Relaxed structures from a DFT study of P substituting for Ni at the Σ3 (111)[1-10] symmetric tilt grain boundary in CsCl-type NiAl

They can include metastable forms and reference structures, such as a clean host or a free molecule. Learned potentials proposed many of the starting structures, and made any amorphous part.

A periodic cell (64 Al, 63 Ni and 1 P atoms), relaxed in r2SCAN with the first 20 atoms held:
128
Lattice="8.0999 0 0 4.05 7.0148 0 0 0 27.1272" pbc="T T T"
Al 1.012 0.585 0
Al 5.062 0.585 0
Al 3.037 4.092 0
Al 7.087 4.092 0
Ni 5.062 2.923 1.181
Ni 9.112 2.923 1.181
Ni 7.087 6.43 1.181
Ni 11.137 6.43 1.181
Al 3.037 1.754 1.759
Al 7.087 1.754 1.759
Al 5.062 5.261 1.759
Al 9.112 5.261 1.759
Al 3.037 1.754 25.368
Al 7.087 1.754 25.368
Al 5.062 5.261 25.368
Al 9.112 5.261 25.368
Ni 5.062 2.923 25.946
Ni 9.112 2.923 25.946
Ni 7.087 6.43 25.946
Ni 11.137 6.43 25.946
Ni 1.013 0.585 2.581
Ni 5.062 0.584 2.578
Ni 3.037 4.091 2.579
Ni 7.086 4.091 2.58
Al 5.063 2.923 3.524
Al 9.113 2.924 3.521
Al 7.088 6.428 3.52
Al 11.139 6.43 3.52
Ni 3.035 1.751 4.28
Ni 7.091 1.752 4.281
Ni 5.064 5.262 4.282
Ni 9.113 5.26 4.268
Al 1.014 0.583 5.1
Al 5.064 0.587 5.103
Al 3.042 4.089 5.105
Al 7.085 4.089 5.11
Ni 5.06 2.918 5.983
Ni 9.114 2.916 5.969
Ni 7.085 6.432 5.969
Ni 11.146 6.433 5.965
Al 9.115 5.26 6.723
Al 3.039 1.753 6.775
Al 7.085 1.757 6.775
Al 5.066 5.253 6.777
Ni 1.013 0.583 7.55
Ni 5.059 0.571 7.573
Ni 3.023 4.092 7.579
Ni 7.11 4.1 7.592
Al 5.064 2.922 8.439
Al 7.077 6.432 8.447
Al 11.147 6.432 8.428
Al 9.113 2.908 8.455
Ni 9.122 5.268 9.136
Ni 3.021 1.739 9.279
Ni 7.098 1.739 9.28
Ni 5.06 5.271 9.285
Al 1.004 0.573 10.003
Al 5.053 0.569 10.015
Al 3.015 4.085 10.02
Al 7.121 4.102 10.03
Ni 5.087 2.943 10.927
Ni 11.106 6.411 10.947
Ni 7.069 6.456 11.036
Ni 9.127 2.853 11.082
Al 7.026 1.775 11.747
Al 5.058 5.217 11.749
Al 9.105 5.245 11.667
Al 3.158 1.814 11.754
Ni 5.089 0.553 12.376
Ni 3.038 4.129 12.379
Ni 7.097 4.104 12.383
P 1.086 0.656 12.531
Al 5.084 2.939 13.573
Al 9.132 3.145 13.63
Al 7.281 6.344 13.617
Al 10.993 6.349 13.596
Ni 1.033 0.601 14.664
Ni 5.083 0.604 14.765
Ni 3.061 4.107 14.768
Ni 7.106 4.108 14.772
Al 7.101 1.773 15.35
Al 5.082 5.271 15.348
Al 3.065 1.774 15.354
Al 9.135 5.28 15.473
Ni 9.132 2.914 16.143
Ni 7.085 6.458 16.139
Ni 11.183 6.46 16.132
Ni 5.084 2.94 16.165
Al 1.029 0.598 17.081
Al 5.079 0.591 17.109
Al 3.049 4.109 17.111
Al 7.11 4.109 17.113
Ni 3.051 1.765 17.866
Ni 7.105 1.766 17.864
Ni 5.078 5.275 17.865
Ni 9.127 5.273 17.947
Al 5.076 2.934 18.687
Al 9.127 2.928 18.688
Al 7.096 6.445 18.687
Al 11.157 6.445 18.685
Ni 1.024 0.594 19.547
Ni 5.075 0.592 19.554
Ni 3.048 4.103 19.555
Ni 7.101 4.103 19.557
Al 3.049 1.763 20.356
Al 7.099 1.763 20.355
Al 5.074 5.271 20.355
Al 9.124 5.27 20.382
Ni 5.074 2.932 21.15
Ni 9.123 2.928 21.161
Ni 7.095 6.441 21.161
Ni 11.151 6.441 21.159
Al 1.021 0.592 22.021
Al 5.071 0.593 22.023
Al 3.048 4.098 22.023
Al 7.095 4.098 22.024
Ni 3.043 1.759 22.844
Ni 7.096 1.759 22.843
Ni 5.07 5.268 22.844
Ni 9.12 5.267 22.852
Al 5.068 2.927 23.605
Al 9.117 2.926 23.608
Al 7.092 6.435 23.608
Al 11.143 6.435 23.607
Ni 5.064 0.586 24.548
Ni 3.038 4.094 24.548
Ni 7.088 4.093 24.548
Ni 1.013 0.585 24.55

A periodic cell (64 Al, 63 Ni and 1 P atoms), relaxed in r2SCAN with the first 20 atoms held:
128
Lattice="8.0999 0 0 4.05 7.0148 0 0 0 27.1272" pbc="T T T"
Al 1.012 0.585 0
Al 5.062 0.585 0
Al 3.037 4.092 0
Al 7.087 4.092 0
Ni 5.062 2.923 1.181
Ni 9.112 2.923 1.181
Ni 7.087 6.43 1.181
Ni 11.137 6.43 1.181
Al 3.037 1.754 1.759
Al 7.087 1.754 1.759
Al 5.062 5.261 1.759
Al 9.112 5.261 1.759
Al 3.037 1.754 25.368
Al 7.087 1.754 25.368
Al 5.062 5.261 25.368
Al 9.112 5.261 25.368
Ni 5.062 2.923 25.946
Ni 9.112 2.923 25.946
Ni 7.087 6.43 25.946
Ni 11.137 6.43 25.946
Ni 1.013 0.585 2.579
Ni 5.063 0.584 2.576
Ni 3.036 4.093 2.576
Ni 7.09 4.094 2.576
Al 5.065 2.925 3.513
Al 9.115 2.926 3.52
Al 7.091 6.431 3.52
Al 11.139 6.431 3.52
Ni 3.045 1.758 4.259
Ni 7.087 1.758 4.26
Ni 5.066 5.259 4.26
Ni 9.116 5.264 4.276
Al 1.016 0.587 5.09
Al 5.066 0.583 5.102
Al 3.037 4.097 5.102
Al 7.096 4.097 5.101
Ni 5.068 2.927 5.95
Ni 9.118 2.925 5.971
Ni 7.092 6.434 5.971
Ni 11.142 6.434 5.972
Al 3.043 1.757 6.721
Al 7.092 1.757 6.721
Al 5.067 5.264 6.721
Al 9.117 5.264 6.777
Ni 1.018 0.588 7.574
Ni 5.068 0.617 7.586
Ni 3.068 4.081 7.586
Ni 7.067 4.081 7.586
Al 9.117 2.947 8.421
Al 7.11 6.423 8.421
Al 11.124 6.423 8.421
Al 5.068 2.926 8.458
Ni 2.984 1.724 9.142
Ni 7.153 1.723 9.141
Ni 5.068 5.333 9.141
Ni 9.119 5.265 9.293
Al 1.018 0.588 10.016
Al 5.069 0.608 10.011
Al 3.061 4.086 10.011
Al 7.077 4.086 10.011
Ni 9.12 2.956 10.964
Ni 7.12 6.421 10.964
Ni 11.122 6.422 10.963
P 5.069 2.927 11.508
Al 2.942 1.699 11.728
Al 7.197 1.701 11.729
Al 5.071 5.382 11.73
Al 9.122 5.267 11.847
Ni 1.018 0.588 12.408
Ni 5.07 0.697 12.37
Ni 3.138 4.042 12.37
Ni 7.005 4.045 12.371
Al 9.122 2.933 13.582
Al 7.1 6.434 13.581
Al 11.143 6.434 13.582
Al 5.072 2.929 13.885
Ni 1.023 0.591 14.764
Ni 5.072 0.578 14.774
Ni 3.036 4.105 14.774
Ni 7.108 4.104 14.774
Al 3.038 1.754 15.374
Al 7.106 1.754 15.374
Al 5.071 5.277 15.374
Al 9.121 5.267 15.376
Ni 9.122 2.932 16.165
Ni 7.099 6.434 16.165
Ni 11.144 6.434 16.165
Ni 5.072 2.929 16.275
Al 1.02 0.589 17.112
Al 5.07 0.579 17.123
Al 3.036 4.101 17.123
Al 7.103 4.102 17.123
Ni 3.046 1.759 17.885
Ni 7.093 1.759 17.884
Ni 5.069 5.264 17.885
Ni 9.119 5.265 17.905
Al 5.069 2.927 18.733
Al 9.119 2.925 18.701
Al 7.092 6.435 18.701
Al 11.146 6.436 18.701
Ni 1.018 0.588 19.556
Ni 5.068 0.582 19.57
Ni 3.037 4.098 19.57
Ni 7.098 4.099 19.57
Al 3.042 1.757 20.368
Al 7.094 1.757 20.368
Al 5.068 5.266 20.368
Al 9.118 5.265 20.375
Ni 5.068 2.927 21.177
Ni 9.118 2.927 21.169
Ni 7.093 6.434 21.169
Ni 11.143 6.434 21.168
Al 1.017 0.587 22.026
Al 5.067 0.587 22.032
Al 3.042 4.095 22.032
Al 7.092 4.095 22.033
Ni 3.04 1.756 22.85
Ni 7.092 1.756 22.85
Ni 5.066 5.265 22.85
Ni 9.116 5.264 22.855
Al 5.066 2.925 23.614
Al 9.115 2.924 23.612
Al 7.089 6.432 23.612
Al 11.141 6.433 23.611
Ni 1.012 0.585 24.551
Ni 5.063 0.584 24.554
Ni 3.037 4.093 24.554
Ni 7.088 4.093 24.554

A slab (64 Al, 63 Ni and 1 P atoms), relaxed in r2SCAN with the first 20 atoms held:
128
Lattice="8.0999 0 0 4.05 7.0148 0 0 0 38.69" pbc="T T F"
Al 3.035 1.76 18.097
Al 7.085 1.76 18.097
Al 5.06 5.267 18.097
Al 9.11 5.267 18.097
Ni 5.06 2.929 18.69
Ni 9.11 2.929 18.69
Ni 7.085 6.436 18.69
Ni 11.135 6.436 18.69
Al 1.01 0.59 19.867
Al 5.06 0.59 19.867
Al 3.035 4.098 19.867
Al 7.085 4.098 19.867
Ni 5.06 2.929 21.057
Ni 9.11 2.929 21.057
Ni 7.085 6.436 21.057
Ni 11.135 6.436 21.057
Al 3.035 1.76 21.625
Al 7.085 1.76 21.625
Al 5.06 5.267 21.625
Al 9.11 5.267 21.625
P 1.009 0.589 5.316
Al 9.11 2.812 6.415
Al 6.987 6.49 6.415
Al 11.232 6.49 6.415
Al 5.06 2.924 6.53
Ni 5.06 0.581 7.341
Ni 3.033 4.092 7.343
Ni 7.087 4.092 7.343
Ni 1.01 0.583 7.588
Al 9.11 5.26 7.907
Al 3.057 1.767 8.081
Al 7.063 1.767 8.08
Al 5.06 5.236 8.08
Ni 9.11 2.949 8.905
Ni 7.108 6.417 8.903
Ni 11.111 6.417 8.903
Ni 5.06 2.923 8.997
Al 5.06 0.585 9.77
Al 3.034 4.094 9.77
Al 7.086 4.094 9.77
Al 1.01 0.585 9.872
Ni 9.11 5.263 10.494
Ni 3.049 1.764 10.613
Ni 7.072 1.764 10.612
Ni 5.06 5.246 10.613
Al 5.06 2.924 11.445
Al 9.11 2.937 11.409
Al 7.096 6.426 11.408
Al 11.125 6.426 11.408
Ni 1.01 0.588 12.277
Ni 5.061 0.586 12.268
Ni 3.033 4.097 12.267
Ni 7.088 4.097 12.267
Al 3.036 1.757 13.089
Al 7.085 1.757 13.089
Al 5.06 5.263 13.088
Al 9.11 5.264 13.059
Ni 5.06 2.925 13.905
Ni 9.11 2.93 13.878
Ni 7.089 6.43 13.879
Ni 11.131 6.43 13.878
Al 1.01 0.588 14.75
Al 5.06 0.585 14.748
Al 3.033 4.097 14.748
Al 7.087 4.097 14.748
Ni 3.037 1.758 15.572
Ni 7.083 1.758 15.572
Ni 5.06 5.262 15.57
Ni 9.11 5.264 15.561
Al 5.06 2.927 16.346
Al 9.11 2.929 16.34
Al 7.087 6.433 16.339
Al 11.134 6.433 16.339
Ni 1.01 0.591 17.277
Ni 5.06 0.589 17.283
Ni 3.034 4.098 17.283
Ni 7.086 4.098 17.283
Ni 1.01 0.59 22.463
Ni 5.06 0.591 22.46
Ni 3.036 4.097 22.461
Ni 7.084 4.097 22.461
Al 5.06 2.927 23.401
Al 9.11 2.927 23.395
Al 7.085 6.434 23.395
Al 11.135 6.434 23.395
Ni 3.031 1.755 24.16
Ni 7.089 1.755 24.16
Ni 5.06 5.269 24.159
Ni 9.11 5.264 24.154
Al 1.01 0.588 25.002
Al 5.06 0.591 24.989
Al 3.038 4.094 24.989
Al 7.082 4.094 24.989
Ni 9.11 2.923 25.838
Ni 7.082 6.436 25.838
Ni 11.137 6.436 25.838
Ni 5.06 2.927 25.86
Al 9.109 5.264 26.64
Al 3.033 1.755 26.661
Al 7.086 1.755 26.661
Al 5.06 5.266 26.661
Ni 1.009 0.587 27.498
Ni 5.059 0.581 27.461
Ni 3.03 4.097 27.462
Ni 7.089 4.097 27.462
Al 5.059 2.926 28.338
Al 9.109 2.918 28.321
Al 7.078 6.437 28.321
Al 11.141 6.437 28.321
Ni 9.109 5.263 29.106
Ni 3.009 1.741 29.16
Ni 7.11 1.741 29.16
Ni 5.059 5.293 29.159
Al 5.059 0.586 29.898
Al 3.034 4.095 29.898
Al 7.085 4.095 29.898
Al 1.009 0.587 30.061
Ni 5.059 2.924 30.842
Ni 9.109 2.94 30.812
Ni 7.098 6.424 30.812
Ni 11.12 6.424 30.812
Al 3.006 1.739 31.661
Al 7.113 1.739 31.661
Al 5.059 5.296 31.661
Al 9.109 5.263 31.679
Ni 5.059 0.601 32.157
Ni 3.047 4.086 32.158
Ni 7.072 4.086 32.158

A slab (64 Al, 63 Ni and 1 P atoms), relaxed in r2SCAN with the first 20 atoms held:
128
Lattice="8.0999 0 0 4.05 7.0148 0 0 0 38.69" pbc="T T F"
Al 3.035 1.76 18.097
Al 7.085 1.76 18.097
Al 5.06 5.267 18.097
Al 9.11 5.267 18.097
Ni 5.06 2.929 18.69
Ni 9.11 2.929 18.69
Ni 7.085 6.436 18.69
Ni 11.135 6.436 18.69
Al 1.01 0.59 19.867
Al 5.06 0.59 19.867
Al 3.035 4.098 19.867
Al 7.085 4.098 19.867
Ni 5.06 2.929 21.057
Ni 9.11 2.929 21.057
Ni 7.085 6.436 21.057
Ni 11.135 6.436 21.057
Al 3.035 1.76 21.625
Al 7.085 1.76 21.625
Al 5.06 5.267 21.625
Al 9.11 5.267 21.625
Al 5.053 2.921 6.521
Al 9.103 2.921 6.522
Al 7.078 6.429 6.522
Al 11.128 6.429 6.522
Ni 1.003 0.58 7.365
Ni 5.053 0.58 7.365
Ni 3.028 4.087 7.365
Ni 7.078 4.087 7.365
Al 3.028 1.75 8.039
Al 7.078 1.75 8.04
Al 5.053 5.257 8.04
Al 9.103 5.257 8.039
Ni 5.054 2.919 8.955
Ni 9.104 2.919 8.955
Ni 7.079 6.426 8.955
Ni 11.128 6.426 8.955
Al 1.004 0.582 9.781
Al 5.054 0.582 9.781
Al 3.029 4.089 9.781
Al 7.079 4.089 9.781
Ni 3.03 1.752 10.59
Ni 7.08 1.752 10.591
Ni 5.055 5.26 10.59
Ni 9.105 5.26 10.59
Al 5.055 2.921 11.422
Al 9.105 2.921 11.422
Al 7.08 6.429 11.422
Al 11.13 6.429 11.422
Ni 1.006 0.586 12.269
Ni 5.056 0.586 12.269
Ni 3.031 4.094 12.269
Ni 7.081 4.094 12.269
Al 3.031 1.754 13.082
Al 7.081 1.754 13.083
Al 5.056 5.262 13.082
Al 9.106 5.262 13.083
Ni 5.056 2.923 13.886
Ni 9.106 2.923 13.886
Ni 7.081 6.43 13.886
Ni 11.131 6.43 13.886
Al 1.007 0.586 14.749
Al 5.057 0.586 14.75
Al 3.032 4.094 14.75
Al 7.082 4.094 14.75
Ni 3.032 1.756 15.568
Ni 7.082 1.756 15.568
Ni 5.057 5.263 15.568
Ni 9.107 5.263 15.569
Al 5.058 2.926 16.341
Al 9.108 2.926 16.341
Al 7.083 6.434 16.341
Al 11.133 6.433 16.341
Ni 1.01 0.59 17.281
Ni 5.06 0.59 17.283
Ni 3.034 4.097 17.282
Ni 7.085 4.097 17.282
Ni 1.01 0.59 22.466
Ni 5.06 0.589 22.462
Ni 3.035 4.097 22.461
Ni 7.085 4.097 22.461
Al 5.06 2.927 23.398
Al 9.11 2.928 23.4
Al 7.087 6.433 23.399
Al 11.134 6.433 23.399
Ni 3.038 1.758 24.148
Ni 7.083 1.758 24.148
Ni 5.06 5.26 24.147
Ni 9.11 5.264 24.16
Al 1.011 0.587 24.987
Al 5.061 0.585 24.995
Al 3.034 4.096 24.994
Al 7.087 4.096 24.994
Ni 5.061 2.926 25.848
Ni 9.111 2.924 25.852
Ni 7.084 6.435 25.852
Ni 11.138 6.435 25.851
Al 3.037 1.756 26.633
Al 7.085 1.756 26.633
Al 5.061 5.262 26.633
Al 9.111 5.263 26.665
Ni 1.011 0.587 27.48
Ni 5.061 0.603 27.482
Ni 3.05 4.086 27.482
Ni 7.071 4.086 27.482
Al 9.111 2.941 28.329
Al 7.1 6.424 28.329
Al 11.122 6.424 28.329
Al 5.061 2.925 28.363
Ni 3.009 1.739 29.091
Ni 7.113 1.739 29.09
Ni 5.061 5.294 29.091
Ni 9.111 5.264 29.161
Al 1.011 0.588 29.906
Al 5.061 0.611 29.944
Al 3.055 4.083 29.944
Al 7.067 4.083 29.944
Ni 9.111 2.941 30.855
Ni 7.1 6.424 30.855
Ni 11.123 6.424 30.855
Al 3.048 1.763 31.606
Al 7.074 1.763 31.606
Al 5.061 5.249 31.607
Al 9.111 5.263 31.7
Ni 1.011 0.586 32.156
Ni 5.061 0.7 32.257
Ni 3.135 4.037 32.256
Ni 6.989 4.037 32.256
P 5.061 2.926 32.774

A slab (64 Al and 64 Ni atoms), relaxed in r2SCAN with the first 20 atoms held:
128
Lattice="8.0999 0 0 4.05 7.0148 0 0 0 38.69" pbc="T T F"
Al 3.035 1.76 18.097
Al 7.085 1.76 18.097
Al 5.06 5.267 18.097
Al 9.11 5.267 18.097
Ni 5.06 2.929 18.69
Ni 9.11 2.929 18.69
Ni 7.085 6.436 18.69
Ni 11.135 6.436 18.69
Al 1.01 0.59 19.867
Al 5.06 0.59 19.867
Al 3.035 4.098 19.867
Al 7.085 4.098 19.867
Ni 5.06 2.929 21.057
Ni 9.11 2.929 21.057
Ni 7.085 6.436 21.057
Ni 11.135 6.436 21.057
Al 3.035 1.76 21.625
Al 7.085 1.76 21.625
Al 5.06 5.267 21.625
Al 9.11 5.267 21.625
Ni 1.009 0.586 5.317
Al 9.109 2.863 6.445
Al 7.032 6.461 6.445
Al 11.185 6.461 6.444
Al 5.059 2.923 6.525
Ni 5.059 0.581 7.346
Ni 3.032 4.09 7.345
Ni 7.085 4.09 7.345
Ni 1.009 0.581 7.534
Al 9.109 5.259 7.99
Al 3.053 1.764 8.073
Al 7.065 1.764 8.073
Al 5.059 5.237 8.072
Ni 9.109 2.928 8.914
Ni 7.09 6.425 8.913
Ni 11.127 6.425 8.913
Ni 5.059 2.921 8.979
Al 5.059 0.579 9.771
Al 3.028 4.095 9.77
Al 7.089 4.095 9.77
Al 1.009 0.585 9.855
Ni 3.047 1.762 10.607
Ni 7.071 1.762 10.607
Ni 5.059 5.246 10.606
Ni 9.109 5.262 10.56
Al 5.059 2.924 11.435
Al 9.109 2.929 11.411
Al 7.088 6.428 11.411
Al 11.13 6.428 11.411
Ni 1.009 0.588 12.284
Ni 5.059 0.587 12.266
Ni 3.033 4.096 12.266
Ni 7.085 4.096 12.265
Al 3.035 1.757 13.088
Al 7.084 1.757 13.088
Al 5.059 5.263 13.087
Al 9.109 5.264 13.073
Ni 5.059 2.925 13.896
Ni 9.109 2.929 13.88
Ni 7.088 6.43 13.88
Ni 11.131 6.43 13.88
Al 5.059 0.586 14.749
Al 3.033 4.096 14.748
Al 7.086 4.096 14.748
Al 1.01 0.588 14.753
Ni 3.036 1.758 15.572
Ni 7.083 1.758 15.572
Ni 5.06 5.263 15.572
Ni 9.11 5.264 15.566
Al 5.06 2.927 16.344
Al 9.11 2.927 16.34
Al 7.085 6.434 16.34
Al 11.134 6.434 16.34
Ni 1.01 0.59 17.278
Ni 5.06 0.589 17.282
Ni 3.034 4.098 17.282
Ni 7.086 4.098 17.282
Ni 1.01 0.59 22.463
Ni 5.06 0.591 22.462
Ni 3.036 4.097 22.462
Ni 7.084 4.097 22.461
Al 5.06 2.927 23.401
Al 9.11 2.927 23.395
Al 7.085 6.434 23.395
Al 11.135 6.434 23.395
Ni 3.031 1.754 24.16
Ni 7.089 1.754 24.16
Ni 5.06 5.269 24.159
Ni 9.11 5.264 24.154
Al 1.01 0.587 25.001
Al 5.06 0.591 24.989
Al 3.038 4.093 24.989
Al 7.082 4.093 24.989
Ni 9.11 2.923 25.837
Ni 7.082 6.436 25.837
Ni 11.138 6.436 25.837
Ni 5.06 2.927 25.861
Al 9.11 5.263 26.639
Al 3.033 1.754 26.661
Al 7.087 1.754 26.661
Al 5.06 5.266 26.66
Ni 1.01 0.586 27.496
Ni 5.06 0.581 27.46
Ni 3.031 4.096 27.461
Ni 7.09 4.096 27.461
Al 5.06 2.925 28.337
Al 9.11 2.917 28.32
Al 7.079 6.436 28.32
Al 11.142 6.436 28.32
Ni 9.11 5.262 29.103
Ni 3.01 1.74 29.159
Ni 7.111 1.74 29.159
Ni 5.06 5.292 29.158
Al 5.06 0.585 29.897
Al 3.034 4.094 29.897
Al 7.086 4.094 29.897
Al 1.01 0.586 30.058
Ni 5.06 2.924 30.84
Ni 9.11 2.939 30.81
Ni 7.099 6.423 30.81
Ni 11.122 6.423 30.81
Al 3.007 1.738 31.66
Al 7.113 1.738 31.66
Al 5.06 5.295 31.66
Al 9.11 5.262 31.675
Ni 5.06 0.6 32.155
Ni 3.048 4.085 32.156
Ni 7.072 4.085 32.156
